Relaxed point defects in CsVWO6 (Ima2)

Each is one defect in a periodic cell, named by the atoms that it adds and removes. Nearby atoms may have rearranged, and its site needn't be the most stable one. Unless it was free, the lattice is the bulk crystal's, which may come from another functional.

One interstitial V atom (Cs8O48V9W8, charge +6, atomic moments summing to 0.8 μB), loosely relaxed in r2SCAN:
73
Lattice="-7.2046 0 -7.337 7.2046 0 -7.337 -7.2046 -10.0471 0" pbc="T T T"
O -0.366 -1.337 -13.569
V -1.627 -2.452 -13.491
O -6.811 -8.798 -13.424
V -5.694 -7.638 -12.594
O -4.163 -6.407 -12.428
O -6.757 -6.267 -12.347
O -3.21 -3.643 -12.259
O -0.63 -3.608 -12.309
O -1.836 -5.625 -11.158
O -5.619 -8.209 -11.056
V -1.974 -3.269 -11.097
W -3.754 -5.386 -11.036
Cs 1.697 -1.237 -10.954
Cs -8.99 -8.771 -10.877
O -5.36 -4.449 -10.941
O -1.901 -1.649 -10.868
W -7.234 -5.07 -10.807
O -4.077 -6.468 -9.695
O -0.733 -3.768 -9.704
O -6.742 -6.316 -9.59
O -2.973 -3.836 -9.64
V -5.549 -7.633 -8.858
O 4.125 -1.235 -8.792
O -4.141 -8.856 -8.729
V -1.746 -2.313 -8.664
O -6.756 -8.825 -8.585
O -11.191 -8.726 -8.606
O -3.089 -1.282 -8.552
O -0.401 -1.303 -8.524
O -8.912 -3.227 -7.602
O -1.775 -9.431 -7.487
W -3.657 -10.007 -7.372
O -5.374 -6.984 -7.36
O 1.773 -6.94 -7.376
O -5.386 -0.593 -7.429
Cs -9.016 -6.319 -7.268
Cs -1.8 -6.282 -7.258
Cs -5.325 -3.791 -7.302
Cs 1.786 -3.796 -7.259
O 1.829 -0.641 -7.254
O -8.992 -9.399 -7.198
O -1.773 -3.16 -7.194
W -7.229 -10.012 -7.001
W -3.629 0 -7.037
O 4.213 -1.349 -6.163
O -3.965 -8.79 -6.01
O -11.398 -8.818 -5.882
O -6.622 -8.796 -5.852
O -3.132 -1.273 -5.893
O -0.483 -1.271 -5.86
V -1.765 -2.718 -5.372
V -5.144 -7.586 -5.247
O -6.678 -6.342 -5.074
O -4.091 -6.212 -5.035
O -3.109 -3.751 -4.99
O -0.491 -3.782 -4.983
O -5.202 -8.133 -3.705
W -7.117 -5.289 -3.706
O -5.49 -4.362 -3.666
O -1.811 -1.879 -3.719
Cs -9.05 -8.842 -3.617
O -1.828 -5.659 -3.636
Cs 1.912 -1.241 -3.624
W -3.615 -4.974 -3.52
O -6.748 -6.34 -2.367
O -3.123 -3.686 -2.379
O -0.481 -3.72 -2.393
O -4.106 -6.213 -2.279
V -1.805 -2.255 -2.048
O -6.638 -8.757 -1.501
V -5.19 -7.547 -1.545
O -0.479 -1.201 -1.519
W -7.172 -9.914 -0.217

One interstitial V atom (Cs8O48V9W8, charge +4, atomic moments summing to 0.9 μB), loosely relaxed in r2SCAN:
73
Lattice="-7.2046 0 -7.337 7.2046 0 -7.337 -7.2046 -10.0471 0" pbc="T T T"
O -0.458 -1.379 -13.576
V -1.695 -2.564 -13.466
O -6.765 -8.822 -13.372
V -5.607 -7.597 -12.567
O -4.133 -6.347 -12.378
O -0.605 -3.689 -12.38
O -6.751 -6.312 -12.348
O -3.09 -3.708 -12.339
O -1.833 -1.58 -11.058
O -5.521 -8.187 -11.033
O -1.812 -5.655 -11.041
W -3.725 -5.235 -11.008
O -5.422 -4.419 -11.038
V -1.872 -3.214 -11.023
Cs 1.648 -1.259 -10.938
Cs -8.992 -8.726 -10.831
W -7.229 -5.059 -10.804
O -3.109 -3.713 -9.753
O -0.535 -3.689 -9.789
O -4.112 -6.331 -9.67
O -6.731 -6.303 -9.592
V -5.499 -7.62 -8.847
O 4.117 -1.207 -8.826
O -4.1 -8.805 -8.7
V -1.78 -2.374 -8.701
O -11.228 -8.762 -8.624
O -6.734 -8.805 -8.608
O -3.104 -1.289 -8.567
O -0.448 -1.296 -8.557
O -8.966 -3.246 -7.63
O -1.79 -9.434 -7.422
O 1.813 -6.939 -7.354
O -5.402 -0.628 -7.391
W -3.661 -10.003 -7.308
O -5.39 -6.962 -7.343
Cs -1.817 -6.289 -7.269
Cs -5.333 -3.8 -7.294
Cs 1.788 -3.794 -7.256
O 1.811 -0.648 -7.321
O -9.005 -9.404 -7.238
Cs -9 -6.326 -7.193
O -1.786 -3.208 -7.207
W -3.62 -0.03 -7.056
W -0.034 0.001 -7.057
O 4.143 -1.385 -6.204
O -4.03 -8.824 -5.975
O -11.358 -8.815 -5.908
O -6.651 -8.812 -5.896
O -3.136 -1.289 -5.898
O -0.484 -1.287 -5.892
V -1.762 -2.748 -5.394
V -5.253 -7.553 -5.207
O -6.71 -6.335 -5.013
O -4.092 -6.284 -5.025
O -3.121 -3.799 -5.017
O -0.484 -3.812 -5.017
O -5.295 -8.146 -3.674
O -1.818 -5.68 -3.666
O -5.427 -4.397 -3.719
O -1.806 -1.908 -3.735
Cs -9.05 -8.828 -3.61
W -7.133 -5.22 -3.62
Cs 1.94 -1.263 -3.601
W -3.599 -4.976 -3.53
O -3.132 -3.698 -2.382
O -0.478 -3.727 -2.382
O -6.711 -6.288 -2.295
O -4.085 -6.248 -2.28
V -1.811 -2.221 -2.04
V -5.199 -7.544 -1.536
O -0.481 -1.193 -1.512
O -6.67 -8.751 -1.425
W -7.174 -9.925 -0.129

One interstitial W atom (Cs8O48V8W9, charge +6), loosely relaxed in r2SCAN:
73
Lattice="-7.2046 0 -7.337 7.2046 0 -7.337 -7.2046 -10.0471 0" pbc="T T T"
O -6.534 -8.582 -13.484
V -5.44 -7.051 -13.249
O 0.264 -0.872 -13.143
W -5.286 -10.002 -12.723
V -2.03 -2.573 -12.513
O -4.113 -6.275 -12.437
O -0.501 -3.679 -12.429
O -3.203 -3.76 -12.283
O -5.322 -9.266 -11.149
Cs -8.753 -8.859 -11.113
O -1.801 -5.677 -11.113
W -0.071 -4.875 -11.132
O -1.817 -1.95 -11.005
O -5.407 -4.472 -10.943
W -7.184 -5.116 -10.785
W -3.617 -5.147 -10.792
Cs 1.802 -1.836 -10.082
O -6.682 -6.527 -9.78
O -4.117 -6.504 -9.725
O -0.495 -3.806 -9.684
O -7.695 -3.922 -9.564
O -3.108 -3.92 -9.592
O -11.142 -8.681 -8.985
V -1.689 -2.594 -8.85
V -5.41 -7.668 -8.826
O -3.069 -1.276 -8.738
O -6.688 -8.884 -8.615
O -4.092 -8.86 -8.603
O -0.529 -1.34 -8.573
O 4.165 -1.304 -8.586
W -10.772 -9.877 -7.769
O 1.819 -6.617 -7.558
O -5.328 -0.47 -7.605
O -9.004 -9.385 -7.319
O -1.783 -9.382 -7.295
O -5.422 -6.961 -7.346
Cs -9.015 -6.24 -7.299
Cs -1.874 -6.244 -7.291
O -9.005 -3.14 -7.295
O -1.836 -3.148 -7.308
Cs -5.377 -3.639 -7.25
O 1.802 -0.698 -7.232
W -7.231 -10.024 -7.137
W -3.674 -10.022 -7.137
Cs 1.755 -3.689 -6.968
O -11.339 -8.646 -6.215
O -6.707 -8.816 -5.935
O -4.103 -8.801 -5.919
O -0.607 -1.255 -5.923
O 4.19 -1.242 -5.939
O -3.819 -1.012 -5.62
V -5.426 -7.442 -5.26
O 0.488 -6.168 -5.18
O -6.725 -6.285 -5.064
V -1.65 -2.559 -5.136
O -4.115 -6.304 -5.038
O -3.121 -3.711 -5.027
O -0.463 -3.744 -4.914
O -5.422 -4.448 -3.777
Cs -9.161 -8.83 -3.683
O -5.461 -8.101 -3.691
O -1.809 -5.695 -3.739
W -3.537 -4.94 -3.722
O -1.786 -1.939 -3.618
Cs 1.767 -1.263 -3.597
O -6.771 -6.287 -2.425
O -4.149 -6.28 -2.43
O -3.114 -3.818 -2.306
V -5.49 -7.281 -1.979
V -1.923 -2.584 -1.504
O -6.72 -8.71 -1.429
O -0.47 -1.299 -1.301
W -7.279 -9.949 -0.232

One interstitial W atom (Cs8O48V8W9, charge +7, atomic moments summing to 0.8 μB), loosely relaxed in r2SCAN:
73
Lattice="-7.2046 0 -7.337 7.2046 0 -7.337 -7.2046 -10.0471 0" pbc="T T T"
O -6.424 -8.603 -13.515
V -5.425 -6.96 -13.227
O 0.251 -0.851 -13.093
W 1.917 -0.005 -12.713
O -4.096 -6.227 -12.462
V -2.039 -2.57 -12.504
O -0.511 -3.69 -12.422
O -3.22 -3.745 -12.251
O -5.294 -9.265 -11.168
Cs -8.798 -8.843 -11.087
O -1.812 -5.672 -11.096
W -0.06 -4.89 -11.141
O -1.793 -1.953 -11.001
O -5.413 -4.465 -10.929
W -7.183 -5.09 -10.761
W -3.602 -5.118 -10.76
Cs 1.799 -1.838 -10.075
O -6.69 -6.518 -9.779
O -4.13 -6.503 -9.74
O -0.478 -3.823 -9.665
O -7.714 -3.923 -9.534
O -3.104 -3.919 -9.549
O -11.193 -8.739 -8.962
V -1.641 -2.62 -8.855
V -5.412 -7.658 -8.823
O -3.072 -1.312 -8.808
O -6.692 -8.875 -8.619
O -4.086 -8.851 -8.595
O -0.528 -1.325 -8.576
O 4.16 -1.297 -8.581
W -10.754 -9.97 -7.8
O 1.815 -6.592 -7.551
O -5.337 -0.535 -7.564
O -9.043 -9.387 -7.311
O -1.744 -9.397 -7.266
O -5.423 -6.955 -7.343
Cs -9.002 -6.242 -7.32
Cs -1.882 -6.238 -7.311
Cs -5.39 -3.713 -7.266
O -9.037 -3.143 -7.284
O -1.816 -3.137 -7.304
O 1.798 -0.674 -7.224
W -7.225 -10.017 -7.139
W -3.662 -10.013 -7.135
Cs 1.754 -3.648 -6.968
O -11.433 -8.639 -6.252
O -6.719 -8.8 -5.94
O -4.099 -8.793 -5.919
O -0.608 -1.236 -5.921
O 4.185 -1.237 -5.93
O -3.727 -0.938 -5.684
V -5.427 -7.451 -5.258
O 0.464 -6.153 -5.188
O -6.732 -6.291 -5.059
V -1.648 -2.54 -5.13
O -4.122 -6.294 -5.039
O -3.131 -3.691 -5.028
O -0.465 -3.725 -4.895
O -5.428 -4.453 -3.777
Cs -9.128 -8.814 -3.661
O -5.453 -8.102 -3.692
O -1.811 -5.679 -3.747
W -3.53 -4.94 -3.748
O -1.806 -1.931 -3.611
Cs 1.76 -1.256 -3.643
O -6.765 -6.307 -2.424
O -4.137 -6.294 -2.432
O -3.139 -3.826 -2.299
V -5.466 -7.275 -1.975
V -1.968 -2.612 -1.501
O -6.72 -8.754 -1.448
O -0.475 -1.334 -1.337
W -7.268 -10.002 -0.29

One interstitial W atom (Cs8O48V8W9, charge +5, atomic moments summing to 1 μB), loosely relaxed in r2SCAN:
73
Lattice="-7.2046 0 -7.337 7.2046 0 -7.337 -7.2046 -10.0471 0" pbc="T T T"
O -6.545 -8.578 -13.467
V -5.423 -7.012 -13.278
O 0.313 -0.873 -13.071
W -5.287 -9.95 -12.728
O -4.107 -6.212 -12.462
V -2.048 -2.584 -12.503
O -0.526 -3.689 -12.418
O -3.229 -3.753 -12.259
O -5.267 -9.266 -11.135
Cs -8.773 -8.861 -11.083
O -1.801 -5.69 -11.114
O -1.822 -1.949 -10.997
O -5.397 -4.464 -10.914
W -3.586 -5.17 -10.789
W -7.153 -5.097 -10.791
Cs 1.811 -1.842 -10.104
O -6.685 -6.538 -9.796
O -4.11 -6.541 -9.753
O -0.482 -3.818 -9.685
O -3.102 -3.94 -9.576
O -7.699 -3.935 -9.543
O -11.216 -8.698 -8.933
V -5.435 -7.685 -8.853
V -1.655 -2.627 -8.867
O -3.076 -1.291 -8.723
O -6.681 -8.905 -8.645
O -4.081 -8.872 -8.6
O -0.525 -1.34 -8.588
O 4.152 -1.305 -8.569
W -10.747 -9.914 -7.731
O 1.806 -6.536 -7.554
O -5.361 -0.46 -7.612
O -9.003 -9.35 -7.375
O -5.436 -6.957 -7.385
Cs -9.012 -6.236 -7.302
Cs -1.854 -6.242 -7.295
O -9.047 -3.158 -7.272
O -1.805 -3.176 -7.325
W -3.66 -10.023 -7.152
O -1.779 -9.411 -7.229
Cs -5.346 -3.66 -7.214
O 1.789 -0.699 -7.222
W -0.023 -0.002 -7.123
Cs 1.742 -3.656 -6.948
O -11.368 -8.572 -6.223
O -6.724 -8.802 -5.957
O -4.109 -8.789 -5.937
O 4.159 -1.254 -5.921
O -0.664 -1.232 -5.935
O -3.748 -0.892 -5.763
V -5.392 -7.436 -5.287
O 0.49 -6.154 -5.174
O -6.723 -6.27 -5.096
O -4.109 -6.244 -5.116
V -1.704 -2.589 -5.092
O -3.115 -3.677 -5.002
O -0.446 -3.718 -4.884
O -1.788 -5.693 -3.755
W -7.229 -4.905 -3.813
O -5.419 -4.439 -3.785
Cs -9.149 -8.826 -3.699
O -5.433 -8.096 -3.747
W -3.529 -5.038 -3.652
O -1.779 -1.914 -3.586
Cs 1.745 -1.269 -3.583
O -6.789 -6.309 -2.448
O -4.081 -6.266 -2.447
O -3.105 -3.801 -2.29
V -5.537 -7.358 -1.96
O -6.814 -8.745 -1.456
V -1.947 -2.612 -1.494
O -0.486 -1.338 -1.255
W -7.27 -9.974 -0.225

O in place of one Cs atom (Cs7O49V8W8, charge +1), loosely relaxed in r2SCAN:
72
Lattice="-7.2046 0 -7.337 7.2046 0 -7.337 -7.2046 -10.0471 0" pbc="T T T"
W -7.249 -10.038 -14.508
O -0.466 -1.282 -13.359
O -6.651 -8.83 -13.333
V -5.114 -7.672 -12.574
V -1.85 -2.616 -12.617
O -3.097 -3.802 -12.405
O -0.492 -3.771 -12.397
O -3.949 -6.414 -12.28
O -5.383 -4.395 -11.136
O -1.832 -1.9 -11.116
O -5.393 -8.217 -11.043
O -1.774 -5.644 -10.972
Cs -8.984 -8.788 -10.873
W -7.218 -4.958 -10.938
W -3.617 -5.013 -10.858
W -0.003 -4.964 -10.898
Cs 1.801 -1.273 -10.764
O -6.705 -6.327 -9.863
O -3.127 -3.719 -9.7
O -0.476 -3.666 -9.722
O -4.138 -6.233 -9.631
V -1.714 -2.429 -8.982
V -5.439 -7.57 -8.883
O -3.143 -1.186 -8.801
O -0.545 -1.175 -8.765
O -6.75 -8.733 -8.686
O -4.115 -8.721 -8.664
O 4.105 -1.188 -8.735
O -11.354 -8.609 -8.621
O -1.813 -3.066 -7.466
O -5.422 -0.597 -7.483
O -9.046 -9.364 -7.394
O -5.471 -6.884 -7.364
O -8.969 -3.053 -7.438
O 1.77 -0.613 -7.398
O -1.812 -9.362 -7.344
O 1.858 -6.779 -7.254
Cs -1.995 -6.199 -7.271
W -3.589 -0.129 -7.34
W -7.232 -9.996 -7.197
W -3.648 -10.034 -7.197
Cs -9.172 -6.134 -7.232
Cs -5.462 -3.762 -7.204
O 0.922 -5.816 -6.735
O -3.158 -1.327 -6.098
O -0.545 -1.238 -6.054
O -11.256 -8.871 -5.97
O -6.732 -8.785 -5.962
O -4.147 -8.801 -5.962
O 4.096 -1.257 -6.04
O 0.617 -6.327 -5.359
V -1.781 -2.61 -5.289
V -5.415 -7.43 -5.223
O -3.085 -3.774 -5.114
O -0.454 -3.761 -5.105
O -6.73 -6.301 -4.998
O -4.115 -6.313 -5.039
O -1.773 -5.661 -3.812
O -5.376 -4.345 -3.781
O -1.787 -1.908 -3.782
Cs 1.786 -1.305 -3.727
O -5.43 -8.103 -3.628
Cs -9.004 -8.818 -3.535
W -3.592 -4.971 -3.54
O -4.06 -6.233 -2.362
O -0.423 -3.757 -2.375
O -3.049 -3.718 -2.393
O -6.664 -6.184 -2.305
V -5.47 -7.623 -1.753
V -1.808 -2.342 -1.599
O -6.762 -8.651 -1.351
O -0.483 -1.188 -1.429

O in place of one Cs atom (Cs7O49V8W8, charge +3), loosely relaxed in r2SCAN:
72
Lattice="-7.2046 0 -7.337 7.2046 0 -7.337 -7.2046 -10.0471 0" pbc="T T T"
O -0.457 -1.193 -13.351
O -6.625 -8.712 -13.307
V -1.786 -2.615 -12.586
V -5.07 -7.839 -12.54
O -4.059 -6.411 -12.355
O -3.085 -3.776 -12.396
O -0.471 -3.781 -12.389
O -5.431 -4.36 -11.142
O -1.759 -1.927 -11.078
O -5.294 -8.305 -10.952
O -1.817 -5.671 -11.03
Cs -9.003 -8.817 -10.897
W -3.64 -4.963 -10.889
W -0.02 -5.049 -10.906
Cs 1.814 -1.357 -10.794
O -6.722 -6.301 -9.897
O -4.168 -6.233 -9.705
O -0.494 -3.779 -9.683
O -3.139 -3.744 -9.691
V -5.406 -7.654 -9.034
V -1.639 -2.495 -8.96
O -3.115 -1.256 -8.827
O -11.303 -8.697 -8.666
O -6.71 -8.705 -8.705
O -4.093 -8.672 -8.656
O -0.495 -1.225 -8.726
O 4.114 -1.134 -8.705
W -3.592 -0.166 -7.466
O -9.015 -9.38 -7.425
O -5.436 -6.831 -7.372
Cs -2.122 -6.181 -7.378
O -1.794 -3.097 -7.44
O -8.973 -2.986 -7.388
O -5.408 -0.564 -7.431
O 1.788 -0.608 -7.388
O -1.809 -9.313 -7.33
W -7.266 -10.026 -7.155
W -0.075 -9.954 -7.201
Cs -9.08 -6.167 -7.242
Cs -5.44 -3.658 -7.191
O 1.705 -6.645 -7.093
W 3.534 -0.022 -7.143
O 0.858 -5.842 -6.559
O -3.122 -1.322 -6.142
O -6.72 -8.749 -6.024
O -4.126 -8.732 -6.014
O -0.528 -1.22 -5.978
O 4.1 -1.219 -5.964
O -11.182 -8.914 -5.901
V -5.398 -7.254 -5.65
O 0.621 -6.254 -5.308
V -1.872 -2.574 -5.246
O -6.731 -6.302 -5.064
O -4.135 -6.274 -5.061
O -3.156 -3.751 -5.033
O -0.529 -3.749 -5.046
O -5.398 -8.26 -3.719
O -1.806 -5.63 -3.735
O -5.408 -4.391 -3.729
O -1.85 -1.894 -3.733
Cs 1.783 -1.326 -3.712
Cs -8.917 -8.837 -3.522
W -3.612 -4.955 -3.481
W -0.062 -4.859 -3.511
O -6.675 -6.308 -2.384
O -4.12 -6.288 -2.351
O -3.094 -3.723 -2.309
O -0.439 -3.697 -2.252
V -5.39 -7.77 -2.137
V -1.817 -2.305 -1.554
O -0.475 -1.146 -1.38
O -6.686 -8.662 -1.344

O in place of one Cs atom (Cs7O49V8W8, charge -1), loosely relaxed in r2SCAN:
72
Lattice="-7.2046 0 -7.337 7.2046 0 -7.337 -7.2046 -10.0471 0" pbc="T T T"
W -7.218 -10.03 -14.566
O -6.695 -8.725 -13.409
O -0.496 -1.216 -13.336
V -1.831 -2.586 -12.572
V -5.415 -7.5 -12.513
O -3.121 -3.752 -12.358
O -0.495 -3.736 -12.391
O -6.727 -6.346 -12.313
O -4.11 -6.34 -12.319
O -1.825 -5.667 -11.085
O -1.821 -1.884 -11.062
O -5.411 -8.218 -11.019
O -5.42 -4.373 -11.029
Cs -8.998 -8.804 -10.88
W -7.217 -5.034 -10.864
W -3.628 -5.02 -10.87
W -0.029 -4.991 -10.878
Cs 1.788 -1.306 -10.715
O -4.111 -6.278 -9.651
O -3.122 -3.766 -9.67
O -0.534 -3.763 -9.678
O -6.725 -6.282 -9.646
V -5.408 -7.614 -8.887
V -1.822 -2.413 -8.892
O -11.305 -8.828 -8.763
O -6.724 -8.775 -8.704
O -4.1 -8.774 -8.704
O -3.152 -1.265 -8.716
O -0.532 -1.234 -8.72
O 4.108 -1.235 -8.717
O 1.788 -6.728 -7.635
O 1.776 -5.375 -7.525
O -9.023 -9.366 -7.395
O -1.812 -9.368 -7.391
O -5.413 -6.942 -7.36
O -8.991 -3.084 -7.374
O -1.842 -3.083 -7.376
O -5.416 -0.652 -7.374
O 1.788 -0.637 -7.393
W -10.821 -10.035 -7.228
W -7.216 -10.038 -7.202
W -3.619 -10.045 -7.196
Cs -9.375 -6.087 -7.235
Cs -1.467 -6.089 -7.23
Cs -5.418 -3.804 -7.212
O -11.341 -8.723 -6.075
O -6.724 -8.791 -6
O -4.112 -8.793 -5.998
O -3.133 -1.214 -5.996
O -0.53 -1.239 -6.007
O 4.104 -1.241 -6.001
V -5.417 -7.375 -5.298
V -1.785 -2.587 -5.233
O -6.732 -6.263 -5.102
O -4.105 -6.261 -5.103
O -0.504 -3.755 -5.024
O -3.131 -3.734 -5.049
O -5.419 -8.105 -3.735
O -1.81 -5.667 -3.745
O -5.421 -4.364 -3.745
O -1.799 -1.885 -3.724
Cs 1.787 -1.274 -3.65
Cs -9.035 -8.807 -3.545
W -3.614 -4.981 -3.543
O -6.772 -6.332 -2.445
O -4.071 -6.328 -2.449
O -3.102 -3.761 -2.338
O -0.511 -3.771 -2.331
V -5.415 -7.718 -1.822
V -1.805 -2.414 -1.553
O -6.735 -8.83 -1.424
O -0.475 -1.267 -1.378

O in place of one Cs atom (Cs7O49V8W8, charge -3), loosely relaxed in r2SCAN:
72
Lattice="-7.2046 0 -7.337 7.2046 0 -7.337 -7.2046 -10.0471 0" pbc="T T T"
W 0.002 -0.003 -14.587
O -6.7 -8.794 -13.372
O -0.448 -1.276 -13.386
V -5.4 -7.513 -12.566
V -1.862 -2.578 -12.626
O -3.132 -3.787 -12.387
O -6.709 -6.36 -12.348
O -4.08 -6.361 -12.348
O -5.398 -8.229 -11.062
O -1.804 -5.719 -11.083
O -5.398 -4.424 -11.052
O -1.825 -1.892 -11.104
W -0.019 -4.999 -10.956
Cs -9.059 -8.836 -10.873
W -7.216 -5.043 -10.904
W -3.612 -5.042 -10.905
Cs 1.799 -1.324 -10.697
O -6.698 -6.317 -9.681
O -4.091 -6.318 -9.677
O -3.115 -3.788 -9.695
O -0.525 -3.777 -9.728
V -5.407 -7.575 -8.931
V -1.826 -2.431 -8.947
O -3.138 -1.26 -8.76
O -0.525 -1.263 -8.768
O 4.128 -1.264 -8.769
O -6.696 -8.851 -8.718
O -4.102 -8.85 -8.716
O -11.283 -8.755 -8.731
O -9.022 -9.395 -7.42
O -1.786 -9.391 -7.418
O -5.403 -6.945 -7.397
O 1.814 -6.905 -7.423
O -8.951 -3.111 -7.436
O -1.848 -3.115 -7.433
O -5.402 -0.65 -7.445
O 1.803 -0.731 -7.375
Cs -9.411 -6.05 -7.272
Cs -1.361 -6.04 -7.27
W 0.028 -0.013 -7.264
W 3.579 -0.007 -7.265
Cs -5.395 -3.82 -7.216
W -3.597 -0.014 -7.239
O -0.53 -1.288 -6.067
O 4.142 -1.286 -6.07
O -11.303 -8.801 -6.032
O -6.711 -8.836 -6.021
O -4.099 -8.84 -6.015
O 1.699 -3.114 -6.05
O -3.151 -1.287 -6.041
V -5.402 -7.464 -5.271
V -1.721 -2.578 -5.285
O -6.719 -6.307 -5.101
O -4.083 -6.313 -5.099
O -7.707 -3.803 -5.091
O -3.075 -3.827 -5.087
O -0.427 -3.778 -5.05
O -5.405 -8.168 -3.765
O -5.401 -4.361 -3.79
O -1.768 -1.898 -3.759
Cs 1.807 -1.36 -3.849
O -1.787 -5.722 -3.743
W -3.597 -4.986 -3.623
Cs -8.949 -8.838 -3.529
O -6.707 -6.293 -2.426
O -4.089 -6.303 -2.428
O -3.072 -3.78 -2.387
O -0.475 -3.79 -2.349
V -5.388 -7.578 -1.605
V -1.773 -2.425 -1.614
O -6.718 -8.745 -1.392
O -0.462 -1.248 -1.428

O in place of one Cs atom (Cs7O49V8W8, charge +2, atomic moments summing to 0.9 μB), loosely relaxed in r2SCAN:
72
Lattice="-7.2046 0 -7.337 7.2046 0 -7.337 -7.2046 -10.0471 0" pbc="T T T"
W -7.256 -9.959 -14.52
O -0.463 -1.217 -13.361
O -6.63 -8.745 -13.327
V -1.773 -2.62 -12.59
V -5.078 -7.742 -12.547
O -3.073 -3.778 -12.383
O -4.012 -6.405 -12.281
O -5.412 -4.355 -11.112
O -1.749 -1.922 -11.083
O -5.338 -8.254 -10.963
O -1.796 -5.66 -11.001
Cs -9 -8.81 -10.919
W -3.631 -4.963 -10.868
W -0.013 -5.045 -10.896
Cs 1.818 -1.342 -10.808
O -6.724 -6.288 -9.854
O -4.153 -6.218 -9.663
O -0.471 -3.76 -9.681
O -3.117 -3.727 -9.681
V -5.409 -7.665 -9.052
V -1.646 -2.487 -8.961
O -3.108 -1.241 -8.811
O -11.314 -8.701 -8.676
O -6.718 -8.705 -8.704
O -4.099 -8.686 -8.677
O -0.499 -1.211 -8.733
O 4.096 -1.166 -8.704
O -9.018 -9.372 -7.421
O -5.439 -6.841 -7.373
O -1.791 -3.085 -7.436
O -8.974 -3.023 -7.393
O -5.412 -0.584 -7.441
O 1.782 -0.606 -7.394
W -3.596 -0.14 -7.443
O -1.812 -9.333 -7.341
Cs -2.051 -6.193 -7.347
W -7.257 -10.029 -7.157
Cs -9.124 -6.169 -7.234
Cs -5.444 -3.675 -7.224
W 3.557 -0.04 -7.163
O 1.735 -6.582 -7.063
O 0.863 -5.762 -6.526
O -3.132 -1.298 -6.125
O -6.726 -8.75 -6.02
O -4.13 -8.743 -6.034
O -0.529 -1.22 -5.981
O 4.096 -1.23 -5.965
O -11.219 -8.858 -5.942
V -5.394 -7.263 -5.656
O 0.561 -6.276 -5.235
V -1.871 -2.582 -5.249
O -6.726 -6.303 -5.056
O -4.126 -6.281 -5.073
O -7.664 -3.786 -5.054
O -3.153 -3.759 -5.052
O -0.524 -3.737 -5.055
O -1.806 -5.645 -3.751
O -5.409 -8.256 -3.721
O -5.4 -4.391 -3.738
O -1.861 -1.892 -3.74
Cs 1.774 -1.333 -3.708
Cs -8.943 -8.835 -3.54
W -3.609 -4.974 -3.488
W -0.051 -4.897 -3.548
O -6.674 -6.307 -2.369
O -4.113 -6.299 -2.36
O -3.098 -3.742 -2.32
O -0.464 -3.712 -2.307
V -5.42 -7.782 -2.128
V -1.797 -2.327 -1.558
O -6.702 -8.711 -1.378
O -0.489 -1.177 -1.395

O in place of one Cs atom (Cs7O49V8W8, charge -2, atomic moments summing to 0.7 μB), loosely relaxed in r2SCAN:
72
Lattice="-7.2046 0 -7.337 7.2046 0 -7.337 -7.2046 -10.0471 0" pbc="T T T"
W -0.006 -0.006 -14.581
O -6.695 -8.794 -13.376
O -0.45 -1.27 -13.378
V -5.398 -7.496 -12.575
V -1.855 -2.594 -12.62
O -6.713 -6.348 -12.364
O -4.077 -6.346 -12.366
O -3.105 -3.794 -12.401
O -0.494 -3.763 -12.423
O -5.395 -8.205 -11.069
O -1.796 -5.707 -11.1
O -5.401 -4.411 -11.063
O -1.829 -1.899 -11.105
Cs -9.019 -8.84 -10.883
W -7.221 -5.065 -10.895
W -3.618 -5.052 -10.899
W -0.018 -5.01 -10.933
Cs 1.798 -1.298 -10.73
O -6.735 -6.32 -9.681
O -4.056 -6.315 -9.68
O -3.117 -3.785 -9.708
O -0.526 -3.773 -9.73
V -5.402 -7.58 -8.925
V -1.817 -2.435 -8.934
O -3.138 -1.268 -8.76
O -0.522 -1.279 -8.756
O 4.131 -1.281 -8.756
O -6.717 -8.883 -8.714
O -4.079 -8.886 -8.715
O -11.284 -8.763 -8.741
O -5.4 -0.653 -7.453
O -9.023 -9.402 -7.407
O -1.781 -9.395 -7.409
O -5.398 -6.938 -7.39
O 1.811 -6.915 -7.423
O -8.945 -3.128 -7.429
O -1.849 -3.13 -7.427
O 1.802 -0.723 -7.35
W -7.177 -10.035 -7.264
W -3.635 -10.039 -7.262
Cs -9.257 -6.151 -7.238
Cs -1.526 -6.143 -7.245
Cs -5.399 -3.809 -7.204
W -3.6 -0.018 -7.238
O 1.719 -3.101 -6.26
O -0.543 -1.29 -6.069
O 4.158 -1.285 -6.07
O -11.305 -8.8 -6.036
O -6.714 -8.823 -6.011
O -4.089 -8.826 -6.007
O -3.146 -1.28 -6.037
V -5.395 -7.439 -5.28
V -1.732 -2.593 -5.284
O -6.715 -6.285 -5.106
O -4.072 -6.289 -5.103
O -3.089 -3.77 -5.084
O -0.483 -3.799 -5.059
O -5.398 -8.142 -3.771
O -1.799 -5.711 -3.755
O -5.399 -4.356 -3.792
O -1.761 -1.902 -3.769
Cs 1.809 -1.287 -3.722
W -3.612 -4.994 -3.597
Cs -8.993 -8.837 -3.534
O -6.704 -6.284 -2.414
O -4.093 -6.285 -2.413
O -3.066 -3.772 -2.393
O -0.47 -3.789 -2.364
V -5.393 -7.597 -1.595
V -1.778 -2.431 -1.598
O -6.717 -8.756 -1.404
O -0.456 -1.261 -1.427
